Relaxed structures from a DFT study of the etch step *RhF2 + *F → RhF3(g) (the Rh is an adatom, and takes F from the terrace) on Rh(111) with 1.0 F per nm² on its terrace

They can include metastable forms and reference structures, such as a clean host or a free molecule. Learned potentials proposed many of the starting structures, and made any amorphous part.

A slab (3 F and 65 Rh atoms), relaxed in r2SCAN+rVV10 with the first 32 atoms held:
68
Lattice="10.7142 0 0 -5.3571 9.2788 0 0 0 22.5" pbc="T T F"
Rh 0 1.546 6
Rh 2.679 1.546 6
Rh 5.357 1.546 6
Rh 8.036 1.546 6
Rh -1.339 3.866 6
Rh 1.339 3.866 6
Rh 4.018 3.866 6
Rh 6.696 3.866 6
Rh -2.679 6.186 6
Rh 0 6.186 6
Rh 2.679 6.186 6
Rh 5.357 6.186 6
Rh -4.018 8.506 6
Rh -1.339 8.506 6
Rh 1.339 8.506 6
Rh 4.018 8.506 6
Rh 1.339 0.773 8.187
Rh 4.018 0.773 8.187
Rh 6.696 0.773 8.187
Rh 9.375 0.773 8.187
Rh 0 3.093 8.187
Rh 2.679 3.093 8.187
Rh 5.357 3.093 8.187
Rh 8.036 3.093 8.187
Rh -1.339 5.413 8.187
Rh 1.339 5.413 8.187
Rh 4.018 5.413 8.187
Rh 6.696 5.413 8.187
Rh -2.679 7.732 8.187
Rh 0 7.732 8.187
Rh 2.679 7.732 8.187
Rh 5.357 7.732 8.187
Rh 2.679 0.005 10.314
Rh 10.71 0.001 10.32
Rh 1.342 2.33 10.334
Rh 6.694 2.321 10.323
Rh -2.679 4.639 10.323
Rh 0.007 4.642 10.349
Rh 2.677 4.641 10.33
Rh 5.344 4.631 10.348
Rh 4.01 6.952 10.339
Rh 0 9.277 10.328
Rh 2.676 9.276 10.327
Rh -1.318 2.31 10.363
Rh 3.997 2.321 10.385
Rh -4.024 6.985 10.361
Rh -1.323 6.951 10.352
Rh 1.342 6.952 10.351
Rh 2.699 1.549 12.496
Rh 5.374 1.539 12.486
Rh 8.025 1.548 12.487
Rh -0.034 1.561 12.5
Rh -1.369 3.864 12.487
Rh 1.316 3.87 12.511
Rh 4.053 3.855 12.544
Rh 6.708 3.864 12.481
Rh -2.694 6.18 12.482
Rh -0.039 6.205 12.539
Rh 2.686 6.219 12.527
Rh 5.362 6.19 12.484
Rh -4.022 8.477 12.498
Rh -1.328 8.506 12.476
Rh 1.337 8.53 12.488
Rh 3.991 8.495 12.48
F 1.351 0.757 14.073
F 3.732 4.035 14.617
Rh 2.002 5.028 14.577
F 0.275 6.024 14.623

A slab (3 F and 65 Rh atoms), relaxed in r2SCAN+rVV10 with the first 32 atoms held:
68
Lattice="10.7142 0 0 -5.3571 9.2788 0 0 0 22.5" pbc="T T F"
Rh 0 1.546 6
Rh 2.679 1.546 6
Rh 5.357 1.546 6
Rh 8.036 1.546 6
Rh -1.339 3.866 6
Rh 1.339 3.866 6
Rh 4.018 3.866 6
Rh 6.696 3.866 6
Rh -2.679 6.186 6
Rh 0 6.186 6
Rh 2.679 6.186 6
Rh 5.357 6.186 6
Rh -4.018 8.506 6
Rh -1.339 8.506 6
Rh 1.339 8.506 6
Rh 4.018 8.506 6
Rh 1.339 0.773 8.187
Rh 4.018 0.773 8.187
Rh 6.696 0.773 8.187
Rh 9.375 0.773 8.187
Rh 0 3.093 8.187
Rh 2.679 3.093 8.187
Rh 5.357 3.093 8.187
Rh 8.036 3.093 8.187
Rh -1.339 5.413 8.187
Rh 1.339 5.413 8.187
Rh 4.018 5.413 8.187
Rh 6.696 5.413 8.187
Rh -2.679 7.732 8.187
Rh 0 7.732 8.187
Rh 2.679 7.732 8.187
Rh 5.357 7.732 8.187
Rh 8.034 -0.001 10.317
Rh -1.341 2.322 10.327
Rh 1.342 2.321 10.334
Rh 4.018 2.326 10.346
Rh 6.696 2.32 10.328
Rh -2.677 4.64 10.33
Rh 0.007 4.64 10.349
Rh 2.681 4.641 10.325
Rh 5.346 4.632 10.349
Rh 4.011 6.954 10.344
Rh 6.69 6.955 10.323
Rh -2.678 9.277 10.323
Rh -1.322 6.947 10.355
Rh 1.344 6.955 10.352
Rh 0.022 9.263 10.368
Rh 5.332 9.264 10.369
Rh 2.672 1.53 12.481
Rh 5.351 1.546 12.483
Rh 0.01 1.555 12.486
Rh 8.036 1.587 12.473
Rh 1.312 3.835 12.522
Rh 4.046 3.841 12.539
Rh -1.356 3.864 12.487
Rh 6.704 3.875 12.485
Rh -2.697 6.196 12.485
Rh -0.045 6.2 12.538
Rh 2.686 6.157 12.489
Rh 5.377 6.188 12.484
Rh -4.021 8.503 12.485
Rh -1.356 8.514 12.486
Rh 1.342 8.55 12.524
Rh 4.013 8.526 12.527
F 2.679 8.452 14.192
F 3.741 4.014 14.618
Rh 2.02 5.024 14.573
F 0.304 6.037 14.605

A slab (3 F and 65 Rh atoms, net moment 1.6 μB), relaxed in r2SCAN+rVV10 with the first 32 atoms held:
68
Lattice="10.7142 0 0 -5.3571 9.2788 0 0 0 22.5" pbc="T T F"
Rh 0 1.546 6
Rh 2.679 1.546 6
Rh 5.357 1.546 6
Rh 8.036 1.546 6
Rh -1.339 3.866 6
Rh 1.339 3.866 6
Rh 4.018 3.866 6
Rh 6.696 3.866 6
Rh -2.679 6.186 6
Rh 0 6.186 6
Rh 2.679 6.186 6
Rh 5.357 6.186 6
Rh -4.018 8.506 6
Rh -1.339 8.506 6
Rh 1.339 8.506 6
Rh 4.018 8.506 6
Rh 1.339 0.773 8.187
Rh 4.018 0.773 8.187
Rh 6.696 0.773 8.187
Rh 9.375 0.773 8.187
Rh 0 3.093 8.187
Rh 2.679 3.093 8.187
Rh 5.357 3.093 8.187
Rh 8.036 3.093 8.187
Rh -1.339 5.413 8.187
Rh 1.339 5.413 8.187
Rh 4.018 5.413 8.187
Rh 6.696 5.413 8.187
Rh -2.679 7.732 8.187
Rh 0 7.732 8.187
Rh 2.679 7.732 8.187
Rh 5.357 7.732 8.187
Rh 8.034 0 10.322
Rh -1.34 2.323 10.335
Rh 1.342 2.321 10.339
Rh 6.696 2.321 10.335
Rh -2.677 4.639 10.337
Rh 2.681 4.641 10.33
Rh 4.011 6.954 10.348
Rh 6.691 6.955 10.332
Rh -2.678 9.277 10.331
Rh 4.019 2.326 10.351
Rh 0.006 4.641 10.354
Rh 5.348 4.633 10.354
Rh -1.323 6.947 10.359
Rh 1.343 6.955 10.356
Rh 0.021 9.264 10.373
Rh 5.333 9.265 10.374
Rh 2.673 1.53 12.487
Rh 5.35 1.546 12.49
Rh 0.011 1.555 12.492
Rh 8.036 1.584 12.481
Rh 1.313 3.834 12.526
Rh 4.044 3.841 12.544
Rh -1.354 3.863 12.495
Rh 6.704 3.874 12.492
Rh -2.696 6.196 12.493
Rh -0.043 6.2 12.541
Rh 2.686 6.159 12.492
Rh 5.377 6.189 12.49
Rh -4.021 8.504 12.493
Rh -1.355 8.514 12.493
Rh 1.344 8.548 12.527
Rh 4.013 8.526 12.53
F 2.681 8.436 14.197
F 3.742 4.017 14.625
Rh 2.02 5.024 14.575
F 0.304 6.036 14.611

A slab (3 F and 65 Rh atoms), relaxed in r2SCAN+rVV10 with the first 32 atoms held:
68
Lattice="10.7142 0 0 -5.3571 9.2788 0 0 0 22.5" pbc="T T F"
Rh 0 1.546 6
Rh 2.679 1.546 6
Rh 5.357 1.546 6
Rh 8.036 1.546 6
Rh -1.339 3.866 6
Rh 1.339 3.866 6
Rh 4.018 3.866 6
Rh 6.696 3.866 6
Rh -2.679 6.186 6
Rh 0 6.186 6
Rh 2.679 6.186 6
Rh 5.357 6.186 6
Rh -4.018 8.506 6
Rh -1.339 8.506 6
Rh 1.339 8.506 6
Rh 4.018 8.506 6
Rh 1.339 0.773 8.187
Rh 4.018 0.773 8.187
Rh 6.696 0.773 8.187
Rh 9.375 0.773 8.187
Rh 0 3.093 8.187
Rh 2.679 3.093 8.187
Rh 5.357 3.093 8.187
Rh 8.036 3.093 8.187
Rh -1.339 5.413 8.187
Rh 1.339 5.413 8.187
Rh 4.018 5.413 8.187
Rh 6.696 5.413 8.187
Rh -2.679 7.732 8.187
Rh 0 7.732 8.187
Rh 2.679 7.732 8.187
Rh 5.357 7.732 8.187
Rh 2.677 0.005 10.323
Rh 5.354 0.006 10.33
Rh 8.033 0.002 10.32
Rh -1.337 2.322 10.328
Rh 4.014 2.332 10.341
Rh -2.68 4.641 10.314
Rh 0.011 4.63 10.35
Rh 2.678 4.638 10.33
Rh 1.338 6.955 10.332
Rh 4.017 6.951 10.343
Rh -5.356 9.277 10.326
Rh 1.341 2.332 10.35
Rh 6.694 2.344 10.363
Rh 5.353 4.638 10.361
Rh -1.356 6.949 10.359
Rh 6.685 6.948 10.361
Rh -0.001 1.528 12.483
Rh 2.688 1.532 12.485
Rh 5.356 1.549 12.49
Rh 8.038 1.526 12.482
Rh -1.318 3.841 12.471
Rh 1.321 3.848 12.54
Rh 4.034 3.842 12.529
Rh 6.74 3.85 12.53
Rh -2.649 6.176 12.527
Rh 0.007 6.206 12.478
Rh 2.661 6.228 12.515
Rh 5.355 6.231 12.519
Rh -4.004 8.531 12.484
Rh -1.338 8.51 12.485
Rh 1.337 8.509 12.482
Rh 4.014 8.531 12.48
F 7.541 4.949 14.176
F 1.611 4.013 14.621
Rh 3.324 5.038 14.568
F 5.012 6.085 14.591

A slab (3 F and 65 Rh atoms, net moment 1.5 μB), relaxed in r2SCAN+rVV10 with the first 32 atoms held:
68
Lattice="10.7142 0 0 -5.3571 9.2788 0 0 0 22.5" pbc="T T F"
Rh 0 1.546 6
Rh 2.679 1.546 6
Rh 5.357 1.546 6
Rh 8.036 1.546 6
Rh -1.339 3.866 6
Rh 1.339 3.866 6
Rh 4.018 3.866 6
Rh 6.696 3.866 6
Rh -2.679 6.186 6
Rh 0 6.186 6
Rh 2.679 6.186 6
Rh 5.357 6.186 6
Rh -4.018 8.506 6
Rh -1.339 8.506 6
Rh 1.339 8.506 6
Rh 4.018 8.506 6
Rh 1.339 0.773 8.187
Rh 4.018 0.773 8.187
Rh 6.696 0.773 8.187
Rh 9.375 0.773 8.187
Rh 0 3.093 8.187
Rh 2.679 3.093 8.187
Rh 5.357 3.093 8.187
Rh 8.036 3.093 8.187
Rh -1.339 5.413 8.187
Rh 1.339 5.413 8.187
Rh 4.018 5.413 8.187
Rh 6.696 5.413 8.187
Rh -2.679 7.732 8.187
Rh 0 7.732 8.187
Rh 2.679 7.732 8.187
Rh 5.357 7.732 8.187
Rh 0.001 -0.001 10.335
Rh 2.677 0.005 10.332
Rh 5.355 0.006 10.337
Rh 8.034 0.002 10.328
Rh -1.337 2.322 10.335
Rh 4.014 2.331 10.346
Rh -2.679 4.639 10.319
Rh 2.677 4.637 10.335
Rh 1.338 6.955 10.337
Rh 4.017 6.951 10.348
Rh 1.341 2.331 10.355
Rh 6.694 2.343 10.368
Rh 0.01 4.63 10.355
Rh 5.353 4.638 10.365
Rh -1.355 6.95 10.364
Rh 6.685 6.948 10.366
Rh 0 1.53 12.491
Rh 2.687 1.532 12.492
Rh 5.356 1.549 12.497
Rh 8.037 1.527 12.49
Rh -1.32 3.844 12.478
Rh 1.322 3.848 12.544
Rh 4.034 3.843 12.533
Rh 6.738 3.851 12.533
Rh -2.65 6.177 12.531
Rh 0.007 6.206 12.484
Rh 2.661 6.228 12.518
Rh 5.356 6.229 12.522
Rh -4.005 8.528 12.492
Rh -1.337 8.51 12.493
Rh 1.337 8.508 12.49
Rh 4.012 8.529 12.488
F 7.545 4.946 14.181
F 1.612 4.009 14.629
Rh 3.323 5.036 14.571
F 5.009 6.086 14.597

A slab (3 F and 65 Rh atoms, net moment 1.6 μB), relaxed in r2SCAN+rVV10 with the first 32 atoms held:
68
Lattice="10.7142 0 0 -5.3571 9.2788 0 0 0 22.5" pbc="T T F"
Rh 0 1.546 6
Rh 2.679 1.546 6
Rh 5.357 1.546 6
Rh 8.036 1.546 6
Rh -1.339 3.866 6
Rh 1.339 3.866 6
Rh 4.018 3.866 6
Rh 6.696 3.866 6
Rh -2.679 6.186 6
Rh 0 6.186 6
Rh 2.679 6.186 6
Rh 5.357 6.186 6
Rh -4.018 8.506 6
Rh -1.339 8.506 6
Rh 1.339 8.506 6
Rh 4.018 8.506 6
Rh 1.339 0.773 8.187
Rh 4.018 0.773 8.187
Rh 6.696 0.773 8.187
Rh 9.375 0.773 8.187
Rh 0 3.093 8.187
Rh 2.679 3.093 8.187
Rh 5.357 3.093 8.187
Rh 8.036 3.093 8.187
Rh -1.339 5.413 8.187
Rh 1.339 5.413 8.187
Rh 4.018 5.413 8.187
Rh 6.696 5.413 8.187
Rh -2.679 7.732 8.187
Rh 0 7.732 8.187
Rh 2.679 7.732 8.187
Rh 5.357 7.732 8.187
Rh 2.68 0.004 10.321
Rh 10.71 0.001 10.326
Rh 1.342 2.33 10.338
Rh 6.694 2.32 10.33
Rh -2.679 4.639 10.33
Rh 2.678 4.64 10.335
Rh 4.011 6.952 10.344
Rh 0.001 9.277 10.336
Rh 2.676 9.276 10.335
Rh -1.319 2.31 10.369
Rh 3.998 2.321 10.39
Rh 0.006 4.643 10.354
Rh 5.346 4.631 10.353
Rh -4.023 6.983 10.367
Rh -1.324 6.951 10.358
Rh 1.342 6.953 10.355
Rh 2.699 1.548 12.499
Rh 5.374 1.539 12.494
Rh 8.026 1.548 12.495
Rh -0.032 1.561 12.505
Rh -1.367 3.864 12.494
Rh 1.317 3.868 12.515
Rh 4.051 3.856 12.548
Rh 6.707 3.865 12.488
Rh -2.693 6.18 12.49
Rh -0.038 6.204 12.543
Rh 2.686 6.219 12.531
Rh 5.363 6.188 12.49
Rh -4.022 8.477 12.504
Rh -1.33 8.505 12.484
Rh 1.338 8.527 12.496
Rh 3.994 8.495 12.489
F 1.354 0.757 14.081
F 3.732 4.037 14.623
Rh 2.001 5.028 14.581
F 0.275 6.023 14.631

A molecule (3 F and 1 Rh atoms, net moment 2 μB), relaxed in r2SCAN+rVV10:
4
pbc="F F F"
Rh 0.143 -0.298 -0.04
F 1.87 0.262 -0.167
F -0.652 1.357 0.181
F -1.361 -1.321 0.026

A slab (3 F and 65 Rh atoms, net moment 0.7 μB), relaxed in r2SCAN+rVV10 with the first 32 atoms held:
68
Lattice="10.7142 0 0 -5.3571 9.2788 0 0 0 22.5" pbc="T T F"
Rh 0 1.546 6
Rh 2.679 1.546 6
Rh 5.357 1.546 6
Rh 8.036 1.546 6
Rh -1.339 3.866 6
Rh 1.339 3.866 6
Rh 4.018 3.866 6
Rh 6.696 3.866 6
Rh -2.679 6.186 6
Rh 0 6.186 6
Rh 2.679 6.186 6
Rh 5.357 6.186 6
Rh -4.018 8.506 6
Rh -1.339 8.506 6
Rh 1.339 8.506 6
Rh 4.018 8.506 6
Rh 1.339 0.773 8.187
Rh 4.018 0.773 8.187
Rh 6.696 0.773 8.187
Rh 9.375 0.773 8.187
Rh 0 3.093 8.187
Rh 2.679 3.093 8.187
Rh 5.357 3.093 8.187
Rh 8.036 3.093 8.187
Rh -1.339 5.413 8.187
Rh 1.339 5.413 8.187
Rh 4.018 5.413 8.187
Rh 6.696 5.413 8.187
Rh -2.679 7.732 8.187
Rh 0 7.732 8.187
Rh 2.679 7.732 8.187
Rh 5.357 7.732 8.187
Rh 2.68 0.004 10.333
Rh 5.358 0 10.337
Rh 10.712 0.001 10.337
Rh -1.338 2.321 10.336
Rh 1.345 2.326 10.341
Rh 6.696 2.32 10.337
Rh -2.678 4.638 10.337
Rh 2.681 4.638 10.34
Rh 4.016 6.951 10.341
Rh 6.693 6.956 10.333
Rh 2.678 9.277 10.336
Rh 4.017 2.333 10.356
Rh 0.008 4.639 10.355
Rh 5.345 4.633 10.356
Rh -1.322 6.949 10.361
Rh 1.344 6.952 10.355
Rh -0.001 1.542 12.497
Rh 2.673 1.531 12.491
Rh 5.36 1.538 12.492
Rh 8.036 1.546 12.496
Rh 1.287 3.836 12.542
Rh -1.362 3.855 12.493
Rh 4.045 3.85 12.542
Rh 6.705 3.867 12.492
Rh -2.695 6.193 12.492
Rh -0.029 6.202 12.539
Rh 2.679 6.246 12.543
Rh 5.368 6.198 12.492
Rh -4.023 8.508 12.492
Rh -1.353 8.516 12.492
Rh 1.337 8.531 12.493
Rh 4.021 8.508 12.496
F 3.803 3.99 14.599
Rh 2.069 4.991 14.558
F 0.324 5.998 14.574
F 2.015 5.026 16.428

A slab (3 F and 65 Rh atoms, net moment 0.5 μB), relaxed in r2SCAN+rVV10 with the first 32 atoms held:
68
Lattice="10.7142 0 0 -5.3571 9.2788 0 0 0 22.5" pbc="T T F"
Rh 0 1.546 6
Rh 2.679 1.546 6
Rh 5.357 1.546 6
Rh 8.036 1.546 6
Rh -1.339 3.866 6
Rh 1.339 3.866 6
Rh 4.018 3.866 6
Rh 6.696 3.866 6
Rh -2.679 6.186 6
Rh 0 6.186 6
Rh 2.679 6.186 6
Rh 5.357 6.186 6
Rh -4.018 8.506 6
Rh -1.339 8.506 6
Rh 1.339 8.506 6
Rh 4.018 8.506 6
Rh 1.339 0.773 8.187
Rh 4.018 0.773 8.187
Rh 6.696 0.773 8.187
Rh 9.375 0.773 8.187
Rh 0 3.093 8.187
Rh 2.679 3.093 8.187
Rh 5.357 3.093 8.187
Rh 8.036 3.093 8.187
Rh -1.339 5.413 8.187
Rh 1.339 5.413 8.187
Rh 4.018 5.413 8.187
Rh 6.696 5.413 8.187
Rh -2.679 7.732 8.187
Rh 0 7.732 8.187
Rh 2.679 7.732 8.187
Rh 5.357 7.732 8.187
Rh -0.002 0.004 10.337
Rh 2.682 0.007 10.33
Rh 5.36 0 10.335
Rh 8.034 0 10.335
Rh -1.34 2.324 10.336
Rh 1.344 2.332 10.338
Rh 6.695 2.322 10.336
Rh -2.679 4.638 10.338
Rh 4.013 6.959 10.337
Rh 6.695 6.956 10.332
Rh 4.016 2.336 10.351
Rh 0.006 4.643 10.35
Rh 5.341 4.634 10.364
Rh 2.678 4.658 10.363
Rh -1.325 6.949 10.358
Rh 1.341 6.952 10.366
Rh 0 1.543 12.495
Rh 2.674 1.528 12.489
Rh 5.362 1.54 12.492
Rh 8.035 1.551 12.495
Rh 1.305 3.825 12.507
Rh -1.36 3.852 12.495
Rh 6.706 3.865 12.495
Rh -2.688 6.193 12.491
Rh -0.039 6.199 12.55
Rh 2.711 6.233 12.545
Rh 5.391 6.2 12.487
Rh -4.012 8.512 12.49
Rh -1.35 8.517 12.49
Rh 1.33 8.539 12.488
Rh 4.035 8.528 12.489
Rh 4.042 3.844 12.553
F 3.653 3.858 14.621
Rh 1.892 4.847 14.645
F 0.174 5.901 14.63
F 3.021 6.657 14.587
